Relaxed structures from a DFT study of an O vacancy near the interface of amorphous Al2O3 on amorphous InGaZnO4

They can include metastable forms and reference structures, such as a clean host or a free molecule. Learned potentials proposed many of the starting structures, and made any amorphous part.

A periodic cell (Al52Ga20In20O157Zn20), relaxed in r2SCAN:
269
Lattice="11 0 0 0 11 0 0 0 25.6374" pbc="T T T"
O 7.582 9.513 0.205
O 0.296 9.942 0.196
Ga 8.28 3.797 0.328
In 2.556 3.986 0.487
O 5.674 7.181 0.577
Zn 6.981 0.297 0.696
Zn 3.554 0.579 0.71
Ga 5.678 5.318 1.087
O 8.939 5.38 1.084
In 3.571 7.544 1.07
O 1.395 7.747 1.108
In 9.424 9.12 1.054
O 5.853 3.271 1.16
In 10.939 6.176 1.201
O 3.823 5.421 1.284
O 3.078 2.251 1.627
O 9.091 2.703 1.591
O 3.346 9.821 1.557
O 0.408 0.991 1.724
Zn 10.99 2.916 1.65
Zn 1.467 9.664 1.836
O 0.938 4.497 2.163
O 5.808 0.317 2.312
O 8.796 10.648 2.42
O 9.642 7.579 2.531
Ga 5.808 2.149 2.563
O 6.388 5.585 2.85
Zn 8.436 5.853 2.981
Ga 10.37 0.33 3.084
O 4.306 7.726 3.073
Ga 2.849 2.066 3.428
Zn 8.86 2.915 3.509
O 0.396 9.753 3.482
In 4.292 9.908 3.459
O 1.036 6.755 3.666
O 7.183 2.096 3.782
O 4.601 2.72 3.87
Zn 5.014 4.725 4.003
Ga 1.343 4.914 3.957
Ga 10.715 8.014 3.992
O 2.906 0.38 4.094
In 7.39 10.929 4.111
Zn 2.852 7.173 4.237
O 9.365 4.583 4.256
In 6.018 7.335 4.338
O 1.644 3.05 4.354
O 6.033 9.399 4.442
O 10.115 1.502 4.47
O 3.22 5.252 4.538
O 7.935 6.909 4.99
Zn 1.613 10.234 5.017
O 2.971 8.87 5.124
Ga 5.708 2.439 5.487
O 6.208 4.225 5.522
O 8.759 10.076 5.483
Zn 0.097 3.026 5.636
O 10.66 8.16 5.795
O 6.509 0.864 5.859
O 0.855 4.954 5.869
In 8.255 4.99 5.977
O 5.126 6.872 6.233
In 2.801 4.105 6.347
In 9.797 0.577 6.472
O 4.126 2.364 6.566
In 8.64 8.249 6.606
Zn 0.268 6.551 6.743
O 0.853 10.778 6.718
In 3.848 8.323 6.937
O 9.687 2.704 6.995
Zn 2.719 0.992 7.099
O 1.492 2.576 7.153
O 9.388 6.311 7.378
O 4.122 10.466 7.365
Zn 5.653 5.498 7.561
O 1.746 7.668 7.641
In 6.343 10.833 7.608
O 7.385 4.496 7.865
O 7.045 8.851 7.933
Ga 0.835 9.308 7.881
O 3.977 4.575 7.998
O 8.403 0.435 8.084
O 6.067 1.848 8.548
In 8.084 2.579 8.483
Ga 4.456 2.812 8.488
O 10.189 9.024 8.707
In 0.262 3.069 8.766
Zn 8.552 5.566 9.04
O 4.128 8.321 9.057
Ga 3.796 10.272 9.227
O 3.341 1.36 9.258
O 1.942 9.881 9.307
O 10.841 1.128 9.439
O 6.056 6.134 9.571
Zn 2.369 7.467 9.565
O 9.477 3.817 9.67
In 6.189 8.212 9.756
In 9.283 10.875 9.93
O 5.51 10.405 10.036
Zn 1.515 0.601 10.062
O 1.677 3.595 10.22
Ga 10.245 7.907 10.23
O 4.761 3.467 10.34
Zn 6.105 1.374 10.487
O 8.787 6.823 10.46
O 8.039 1.533 10.551
O 0.781 6.982 10.64
Ga 4.947 5.253 10.723
O 3.319 6.257 10.877
Ga 3.215 2.647 11.125
O 9.774 9.394 11.364
In 9.198 2.933 11.622
O 2.235 1.167 11.735
In 1.471 5.119 11.656
O 3.155 9.273 11.761
O 4.967 1.359 12.029
O 5.674 8.354 11.974
Ga 3.954 7.501 12.117
Zn 4.827 10.347 12.053
Zn 8.951 5.879 12.159
O 10.26 1.294 12.519
O 3.013 3.874 12.502
O 7.81 4.336 12.45
O 10.497 4.533 12.462
O 5.251 5.88 12.579
Ga 1.046 1.311 13.053
Ga 9.495 8.942 13.121
Ga 1.864 9.136 13.052
O 8.281 7.524 13.22
Ga 6.479 7.149 13.278
O 0.239 8.218 13.464
Ga 5.876 1.548 13.618
O 2.799 7.526 13.597
O 7.684 1.906 13.701
Zn 4.27 4.421 13.78
O 1.481 10.694 13.988
O 5.567 10.75 14.007
Al 7.449 3.788 14.09
O 1.336 5.293 14.063
O 0.692 2.581 14.325
Al 10.788 4.309 14.285
O 5.712 3.263 14.359
In 9.493 1.305 14.517
Al 0.59 6.856 14.518
O 9.424 10.171 14.493
O 10.048 6.061 14.836
O 5.496 7.789 14.826
O 9.174 3.565 14.88
O 7.098 5.608 14.935
Al 5.125 9.538 15.11
Al 3.35 7.484 15.349
O 3.364 9.336 15.283
O 3.995 5.762 15.353
Al 1.981 10.414 15.729
O 2.871 3.479 15.797
Al 2.088 5.097 15.777
Al 8.591 6.305 15.811
O 1.699 6.92 15.912
Al 1.254 2.487 16.08
Al 5.673 6.107 16.055
O 0.418 4.192 16.228
O 8.735 8.06 16.239
Al 9.674 9.594 16.165
O 2.215 1.016 16.312
O 0.449 9.698 16.422
O 10.431 1.765 16.483
Al 9.632 3.427 16.71
O 5.649 9.578 16.783
O 8.248 10.427 16.893
O 5.545 4.544 17.117
O 8.652 4.981 17.061
Al 7.277 8.822 17.138
O 7.848 2.541 17.174
Al 3.95 3.722 17.17
O 3.895 7.562 17.236
O 6.727 6.942 17.261
Al 7.169 4.087 17.677
O 2.607 5.055 17.739
O 2.778 10.118 17.694
Al 7.866 0.9 17.848
Al 4.257 9.193 17.841
O 4.171 2.251 18.074
O 1.446 2.567 18.056
Al 2.591 1.043 18.165
Al 0.986 9.553 18.164
Al 2.702 6.788 18.301
O 10.15 3.442 18.512
Al 1.064 4.266 18.575
O 1.371 7.886 18.556
O 6.356 0.494 18.663
Al 10.822 1.759 18.736
O 10.231 9.113 18.719
O 0.896 0.222 18.831
O 0.07 5.701 18.758
O 9.286 0.826 18.91
O 7.17 8.748 18.895
Al 7.238 6.929 19.053
Al 9.391 4.991 19.249
O 7.468 4.65 19.313
O 8.951 6.762 19.288
Al 10.681 7.398 19.255
Al 5.067 1.527 19.511
O 4.645 9.249 19.603
O 3.354 0.796 19.845
Al 9.414 10.284 19.783
O 3.47 6.689 19.897
Al 6.396 10.034 19.935
O 5.991 6.422 20.218
O 1.84 4.263 20.283
O 0.451 1.917 20.476
O 5.994 2.788 20.457
Al 0.97 0.189 20.748
Al 6.175 4.634 20.748
O 7.962 10.421 20.717
Al 4.886 7.735 20.763
O 2.035 9.726 20.791
O 5.51 0.354 20.934
O 9.792 4.689 20.957
Al 2.94 5.467 21.037
O 0.106 7.412 20.976
Al 3.747 10.385 20.982
O 10.456 10.362 21.143
Al 1.304 3.028 21.475
O 6.247 8.78 21.48
O 4.383 4.571 21.563
Al 6.605 1.649 21.846
Al 1.633 8.171 21.76
Al 0.069 5.773 21.852
O 3.635 8.332 21.952
O 1.862 6.304 22.147
O 8.257 2.363 22.264
O 7.184 4.9 22.259
Al 7.573 9.657 22.26
O 2.716 2.473 22.447
Al 8.847 4.209 22.402
O 1.033 0.465 22.543
O 0.498 4.029 22.649
O 3.843 10.927 22.78
Al 4.154 3.402 22.894
Al 10.614 10.261 22.925
O 9.065 9.1 23.04
O 6.944 0.137 23.084
O 5.613 2.438 23.118
O 9.775 5.958 23.087
Al 2.484 0.898 23.321
O 0.762 8.848 23.256
O 5.029 6.485 23.406
Al 4.148 7.946 23.602
Al 6.562 5.793 23.682
Al 9.273 7.472 23.789
Al 5.312 10.862 23.792
Al 8.716 1.77 23.892
O 10.007 0.573 24.183
O 9.319 3.579 24.183
O 7.563 7.193 24.176
O 5.36 9.142 24.244
Al 0.096 3.982 24.343
O 4.043 3.529 24.652
O 2.831 8.048 24.724
O 2.162 0.596 24.976
Al 5.709 2.699 25.014
O 6.669 4.627 25.047
Al 1.051 8.399 25.007
O 5.177 0.873 25.238
O 7.504 1.995 25.183
O 0.975 5.208 25.211
O 10.268 7.683 25.234
Al 6.565 8.257 25.209
O 0.584 2.617 25.333
Al 0.457 0.782 25.513

A periodic cell (Al52Ga20In20O157Zn20, charge +2), relaxed in r2SCAN:
269
Lattice="11 0 0 0 11 0 0 0 25.6374" pbc="T T T"
Ga 8.277 3.76 0.328
O 7.605 9.524 0.256
O 0.291 9.954 0.275
In 2.578 3.977 0.488
Zn 6.914 0.3 0.565
Zn 3.629 0.522 0.663
O 5.712 7.21 0.659
Ga 5.711 5.33 1.096
O 8.977 5.331 1.091
In 3.577 7.513 1.092
O 1.393 7.729 1.148
In 9.424 9.095 1.133
O 5.934 3.272 1.191
In 10.952 6.163 1.157
O 3.856 5.396 1.351
O 3.37 9.757 1.522
O 3.137 2.223 1.566
O 9.042 2.651 1.628
Zn 10.938 2.911 1.655
O 0.439 1.004 1.786
Zn 1.506 9.641 1.857
O 5.66 0.309 2.103
O 0.915 4.478 2.163
Ga 5.797 2.07 2.527
O 9.695 7.512 2.605
O 8.867 10.504 2.642
O 6.421 5.569 2.898
Zn 8.492 5.758 2.957
Ga 10.445 0.288 3.141
O 4.357 7.717 3.113
Ga 2.88 1.971 3.337
In 4.454 9.891 3.335
Zn 8.764 2.766 3.525
O 0.477 9.704 3.542
O 1.13 6.701 3.755
O 7.094 1.883 3.866
O 4.61 2.643 3.855
Ga 1.373 4.839 3.925
O 3.023 0.291 4.014
Zn 5.016 4.643 3.965
Ga 10.821 7.96 4.026
O 1.674 2.925 4.285
O 9.26 4.451 4.254
Zn 2.951 7.107 4.302
In 6.13 7.33 4.279
O 6.187 9.402 4.356
In 7.638 10.863 4.431
O 10.005 1.396 4.525
O 3.223 5.14 4.557
Zn 1.764 10.213 4.978
O 7.985 6.884 5.104
O 3.038 8.798 5.227
Ga 5.724 2.229 5.444
Zn 0.019 2.788 5.503
O 6.189 4.058 5.515
O 0.757 4.709 5.781
O 10.776 8.029 5.866
O 8.899 10.025 5.866
In 8.251 4.927 5.978
O 6.619 0.784 6.138
O 5.16 6.756 6.099
In 2.726 3.812 6.207
O 4.102 2.117 6.501
Zn 0.27 6.285 6.689
O 0.975 10.592 6.713
In 8.725 8.124 6.777
In 9.921 0.398 7.013
O 1.376 2.365 7.028
O 9.584 2.554 7.04
In 3.93 8.152 6.963
Zn 2.709 0.74 7.187
Zn 5.551 5.173 7.157
O 9.421 6.119 7.414
O 1.828 7.277 7.549
Ga 0.847 8.892 7.539
O 4.147 10.231 7.655
O 7.296 4.46 7.838
O 3.921 4.407 7.863
In 6.312 10.667 7.896
O 7.006 8.609 7.969
Ga 4.373 2.669 8.371
O 10.202 8.809 8.433
O 8.3 0.343 8.48
In 7.938 2.53 8.456
In 0.147 3.038 8.576
O 5.965 1.773 8.687
O 10.79 0.983 9.098
O 3.101 1.446 9.089
Zn 8.431 5.527 9.075
O 4.16 7.841 9.057
O 1.877 9.463 9.109
Zn 2.325 7.124 9.506
Ga 3.741 9.653 9.483
O 9.413 3.808 9.581
Zn 1.389 0.162 9.72
In 6.243 7.845 9.772
O 6.17 5.799 9.941
O 1.465 3.77 9.988
O 5.597 10.004 10.019
Ga 10.214 7.974 10.08
In 9.278 0.306 10.382
O 4.506 3.246 10.376
O 8.656 6.99 10.377
O 0.654 6.918 10.526
Zn 5.924 1.738 10.645
O 7.874 1.825 10.731
Ga 2.733 2.525 10.672
Ga 4.873 4.965 10.861
O 3.24 6.07 11.03
O 9.903 9.535 11.237
O 1.874 0.985 11.325
O 3.238 9.505 11.427
In 9.184 3.226 11.592
In 1.332 5.122 11.618
Zn 4.987 10.19 11.91
O 5.596 7.986 12.032
O 5.131 1.09 12.211
Zn 8.744 6.165 12.165
O 10.21 1.465 12.335
O 2.419 3.227 12.428
O 7.771 4.526 12.456
O 10.423 4.711 12.464
Ga 4.128 6.832 12.546
O 4.853 5.124 12.779
Ga 1.19 1.589 12.875
Ga 2.115 9.343 12.851
O 8.443 7.95 13.129
Ga 9.818 9.224 13.061
O 0.465 8.399 13.303
Ga 6.722 8.305 13.436
O 3 7.796 13.58
Zn 3.761 3.715 13.72
Ga 6.018 1.313 13.769
O 1.647 10.884 13.819
O 1.421 5.457 13.877
O 6.116 10.314 13.91
O 7.598 2.197 13.96
Al 7.681 4.051 14.13
O 0.597 2.628 14.283
Al 10.873 4.497 14.287
Al 0.667 7.008 14.38
In 9.623 1.522 14.476
O 9.542 10.387 14.455
O 10.095 6.269 14.74
O 5.01 2.447 14.795
O 9.294 3.741 14.866
O 7.231 5.619 14.946
O 5.69 7.91 14.91
O 3.448 9.556 15.243
Al 5.189 9.614 15.215
O 3.999 6.037 15.418
Al 3.312 7.698 15.448
Al 2.009 10.614 15.604
O 2.922 3.661 15.651
Al 8.673 6.431 15.83
O 1.668 7.114 15.805
Al 2.251 5.313 15.927
Al 5.73 6.133 15.944
Al 1.262 2.651 16.064
O 0.487 4.358 16.103
O 2.255 1.202 16.209
O 8.731 8.204 16.182
Al 9.706 9.744 16.166
O 0.499 9.877 16.333
Al 4.494 3.11 16.375
O 10.485 1.917 16.477
Al 9.713 3.567 16.733
O 5.684 4.432 16.787
O 5.676 9.746 16.853
O 8.27 10.555 16.864
O 8.771 5.122 17.067
O 7.946 2.68 17.164
O 6.736 6.962 17.231
Al 7.298 8.918 17.158
O 3.817 7.823 17.273
Al 7.238 4.232 17.614
O 2.443 5.361 17.727
O 2.805 10.326 17.655
Al 7.949 1.033 17.84
O 4.326 2.13 17.81
Al 4.257 9.397 17.902
O 1.51 2.728 18.01
Al 2.655 1.198 18.099
Al 1.009 9.727 18.091
Al 2.692 6.979 18.359
O 10.227 3.587 18.508
Al 1.154 4.444 18.613
O 1.364 8.084 18.561
O 10.221 9.269 18.613
O 6.463 0.602 18.667
Al 10.894 1.907 18.75
O 0.936 0.359 18.817
O 0.085 5.848 18.814
O 9.352 0.968 18.907
O 7.116 8.801 18.89
Al 7.228 6.967 19.052
O 7.443 4.855 19.244
Al 9.437 5.149 19.237
O 8.96 6.916 19.275
Al 10.695 7.559 19.259
Al 5.15 1.655 19.417
O 4.643 9.423 19.647
O 3.418 1.023 19.79
Al 9.47 10.414 19.757
O 3.467 6.839 19.931
Al 6.437 10.136 19.936
O 1.884 4.365 20.308
O 5.981 6.547 20.262
O 6.026 2.93 20.395
O 0.502 2.022 20.477
O 8.018 10.473 20.689
Al 1 0.292 20.752
Al 6.166 4.761 20.753
Al 4.877 7.874 20.786
O 2.129 9.88 20.823
O 5.56 0.503 20.904
O 9.785 4.808 20.942
Al 3.796 10.635 20.926
O 0.138 7.558 20.983
Al 2.959 5.589 21.057
O 10.508 10.422 21.123
Al 1.341 3.127 21.489
O 6.237 8.918 21.504
O 4.398 4.687 21.587
Al 6.624 1.786 21.81
Al 0.068 5.885 21.838
Al 1.689 8.273 21.782
O 3.626 8.312 22.023
O 8.293 2.436 22.239
O 1.839 6.37 22.165
Al 7.623 9.735 22.241
O 7.208 4.973 22.261
Al 8.886 4.287 22.4
O 2.731 2.562 22.488
O 1.036 0.566 22.552
O 0.454 4.075 22.645
O 3.871 0.023 22.738
Al 4.173 3.504 22.906
Al 10.646 10.324 22.917
O 9.094 9.156 23.036
O 6.988 0.211 23.068
O 5.654 2.567 23.09
O 9.784 6.029 23.092
Al 2.498 0.961 23.334
O 0.799 8.934 23.291
O 5.045 6.501 23.558
Al 6.597 5.826 23.709
Al 4.149 7.958 23.655
Al 5.342 10.883 23.722
Al 9.28 7.535 23.8
Al 8.728 1.792 23.858
O 10.022 0.598 24.197
O 9.328 3.609 24.204
O 7.582 7.235 24.212
Al 0.111 3.977 24.344
O 5.362 9.186 24.277
O 4.077 3.581 24.673
O 2.828 8.052 24.774
O 2.172 0.584 24.982
Al 5.732 2.746 24.99
Al 1.058 8.436 25.034
O 5.186 0.925 25.14
O 6.691 4.652 25.077
O 7.517 2.018 25.158
O 1.013 5.194 25.212
Al 6.565 8.28 25.235
O 10.273 7.712 25.261
O 0.584 2.619 25.368
Al 0.475 0.783 25.54

A periodic cell (Al52Ga20In20O157Zn20), relaxed in r2SCAN:
269
Lattice="11 0 0 0 11 0 0 0 25.6374" pbc="T T T"
O 7.603 9.53 0.243
Ga 8.286 3.772 0.313
O 0.306 9.954 0.253
Zn 6.903 0.309 0.535
In 2.574 3.962 0.484
Zn 3.641 0.53 0.643
O 5.726 7.217 0.682
Ga 5.7 5.323 1.125
O 8.971 5.341 1.093
In 3.578 7.513 1.083
O 1.396 7.73 1.137
In 9.425 9.098 1.127
O 5.913 3.265 1.192
In 10.956 6.159 1.174
O 3.842 5.403 1.317
O 3.379 9.75 1.489
O 3.125 2.212 1.571
O 9.031 2.655 1.611
Zn 10.931 2.891 1.652
O 0.431 0.986 1.759
Zn 1.515 9.646 1.853
O 5.635 0.329 2.058
O 0.909 4.453 2.171
Ga 5.809 2.073 2.548
O 9.702 7.51 2.595
O 8.877 10.476 2.658
O 6.385 5.56 2.929
Zn 8.46 5.776 2.962
Ga 10.455 0.274 3.135
O 4.328 7.719 3.132
Ga 2.893 1.944 3.349
In 4.479 9.892 3.297
Zn 8.764 2.765 3.52
O 0.497 9.692 3.547
O 1.119 6.669 3.745
O 7.099 1.85 3.882
O 4.614 2.608 3.882
Ga 1.361 4.794 3.944
O 3.011 0.239 3.982
Ga 10.824 7.947 4.026
Zn 5.027 4.621 4.072
O 9.2 4.464 4.247
O 1.681 2.88 4.302
Zn 2.928 7.088 4.336
In 6.074 7.325 4.345
O 6.207 9.404 4.32
O 9.998 1.424 4.464
In 7.668 10.863 4.495
O 3.208 5.119 4.573
Zn 1.783 10.174 5.013
O 7.953 6.883 5.099
O 3.041 8.752 5.293
Ga 5.721 2.198 5.508
Zn 0.021 2.69 5.57
O 6.167 4.018 5.575
O 0.738 4.652 5.777
O 10.76 7.992 5.857
O 8.932 10.009 5.897
In 8.162 4.91 5.964
O 6.628 0.757 6.205
In 2.727 3.769 6.232
O 5.168 6.7 6.188
O 4.087 2.048 6.527
Zn 0.255 6.241 6.668
In 8.703 8.096 6.783
O 0.987 10.53 6.757
In 3.944 8.127 7.036
O 1.375 2.321 7.06
O 9.606 2.416 7.115
In 9.914 0.271 7.197
Zn 2.698 0.682 7.249
O 9.412 6.095 7.378
Zn 5.572 5.261 7.523
O 1.798 7.223 7.555
Ga 0.842 8.836 7.583
O 4.134 10.204 7.733
O 3.89 4.331 7.882
O 7.375 4.375 7.852
O 6.983 8.584 7.972
In 6.29 10.659 8.017
Ga 4.344 2.594 8.415
O 10.167 8.778 8.435
In 7.931 2.46 8.531
O 8.286 0.27 8.605
In 0.144 2.933 8.648
O 5.942 1.74 8.79
Zn 8.569 5.438 9.048
O 3.046 1.389 9.129
O 4.146 7.824 9.111
O 10.792 0.875 9.18
O 1.869 9.361 9.181
Zn 2.213 7.146 9.521
O 5.916 5.726 9.57
Ga 3.772 9.611 9.591
O 9.435 3.745 9.661
Zn 1.405 0.067 9.797
In 6.288 7.787 9.807
O 1.438 3.73 10.026
Ga 10.077 7.938 10.101
O 5.622 9.984 10.093
O 8.505 6.917 10.35
O 4.428 3.216 10.358
In 9.27 0.316 10.542
O 0.497 6.85 10.491
O 7.836 1.841 10.74
Ga 2.697 2.49 10.732
Ga 4.718 4.979 10.698
Zn 5.906 1.854 10.842
O 3.084 6.058 10.95
O 9.77 9.446 11.275
O 1.829 0.963 11.367
O 3.325 9.574 11.493
In 1.23 5.091 11.641
In 9.066 3.213 11.72
O 5.692 7.633 11.886
Zn 5.074 10.41 11.987
Zn 8.595 6.095 12.239
O 10.17 1.444 12.32
O 5.096 1.307 12.437
Ga 4.088 6.828 12.401
O 2.383 3.205 12.479
O 10.321 4.728 12.508
O 7.627 4.466 12.56
O 4.785 5.123 12.582
Ga 1.162 1.573 12.923
Ga 2.161 9.349 12.896
Ga 9.739 9.086 13.107
O 8.379 7.802 13.195
O 0.469 8.382 13.304
O 3.021 7.755 13.509
Ga 6.577 8.097 13.452
O 6.126 9.868 13.568
Zn 3.799 3.841 13.67
O 1.63 10.882 13.826
O 1.381 5.431 13.881
O 7.592 2.072 13.952
Ga 5.817 1.423 14.208
O 0.503 2.601 14.298
Al 7.374 3.919 14.253
Al 10.775 4.53 14.332
Al 0.724 7.021 14.414
O 9.571 10.35 14.431
In 9.537 1.5 14.499
O 5.506 3.291 14.778
O 10.143 6.29 14.824
O 9.197 3.743 14.919
O 5.529 7.708 14.926
O 7.231 5.593 15.052
Al 5.206 10.21 15.07
O 3.507 9.589 15.151
Al 3.586 7.692 15.322
O 4.01 5.886 15.414
O 2.927 3.602 15.604
Al 2.051 10.58 15.588
Al 8.669 6.436 15.848
O 1.83 7.146 15.754
Al 2.294 5.315 15.866
Al 1.255 2.648 16.038
Al 5.742 6.182 15.992
O 0.481 4.346 16.108
Al 9.736 9.747 16.133
O 2.225 1.185 16.182
O 8.764 8.223 16.169
O 0.525 9.862 16.316
Al 4.564 3.384 16.383
O 10.475 1.918 16.541
Al 9.701 3.583 16.736
O 5.716 9.737 16.705
O 8.315 10.592 16.829
O 5.664 4.625 17.073
O 8.816 5.168 17.149
Al 7.304 8.943 17.08
O 7.93 2.738 17.201
O 6.816 7.03 17.249
O 3.927 7.783 17.231
O 2.855 10.321 17.592
O 4.375 2.214 17.707
Al 7.27 4.303 17.686
O 2.453 5.347 17.685
Al 7.976 1.061 17.8
Al 4.327 9.39 17.78
Al 2.703 1.23 18.008
O 1.543 2.731 17.982
Al 1.051 9.732 18.054
Al 2.732 6.983 18.265
O 10.273 3.61 18.512
O 1.413 8.095 18.531
O 6.48 0.633 18.619
Al 1.146 4.45 18.559
O 10.265 9.28 18.606
Al 10.918 1.904 18.672
O 0.971 0.355 18.79
O 0.11 5.88 18.8
O 7.163 8.886 18.841
O 9.363 0.983 18.897
Al 7.28 7.064 19.046
Al 9.463 5.188 19.219
Al 10.739 7.586 19.241
Al 5.181 1.717 19.323
O 7.519 4.879 19.319
O 8.999 6.97 19.32
O 4.67 9.455 19.574
O 3.473 1.062 19.691
Al 9.48 10.422 19.722
O 3.483 6.854 19.873
Al 6.455 10.189 19.884
O 6.014 6.6 20.233
O 1.891 4.38 20.274
O 0.521 2.024 20.439
O 6.032 2.973 20.359
Al 1.004 0.3 20.711
Al 6.203 4.811 20.725
Al 4.873 7.912 20.713
O 8.032 10.508 20.671
O 2.171 9.916 20.804
Al 3.831 10.694 20.843
O 5.58 0.549 20.86
O 9.826 4.832 20.933
Al 2.974 5.607 21.001
O 0.182 7.583 20.968
O 10.52 10.421 21.096
Al 1.347 3.141 21.446
O 6.232 8.959 21.47
O 4.417 4.726 21.569
Al 6.622 1.828 21.765
Al 0.096 5.905 21.816
Al 1.722 8.289 21.756
O 3.644 8.287 21.996
O 1.866 6.369 22.142
O 8.295 2.46 22.215
Al 7.629 9.757 22.204
O 7.226 5 22.259
O 2.749 2.568 22.442
Al 8.906 4.309 22.374
O 1.041 0.572 22.526
O 0.478 4.07 22.636
O 3.891 0.036 22.685
Al 4.177 3.529 22.876
Al 10.658 10.33 22.886
O 7 0.227 23.05
O 9.094 9.161 23.011
O 5.664 2.6 23.064
O 9.813 6.048 23.079
Al 2.514 0.966 23.291
O 0.813 8.942 23.273
O 5.053 6.494 23.607
Al 4.154 7.949 23.633
Al 6.608 5.823 23.717
Al 5.35 10.881 23.682
Al 8.718 1.794 23.829
Al 9.287 7.546 23.786
O 10.023 0.605 24.171
O 9.333 3.619 24.188
O 7.594 7.233 24.216
Al 0.118 3.977 24.33
O 5.366 9.186 24.256
O 4.068 3.576 24.651
O 2.833 8.051 24.756
O 2.188 0.597 24.946
Al 5.73 2.755 24.972
Al 1.062 8.437 25.018
O 5.186 0.929 25.098
O 7.515 2.026 25.138
O 6.692 4.647 25.083
O 1.006 5.191 25.22
Al 6.562 8.277 25.229
O 10.275 7.721 25.252
O 0.587 2.618 25.358
Al 0.487 0.781 25.512
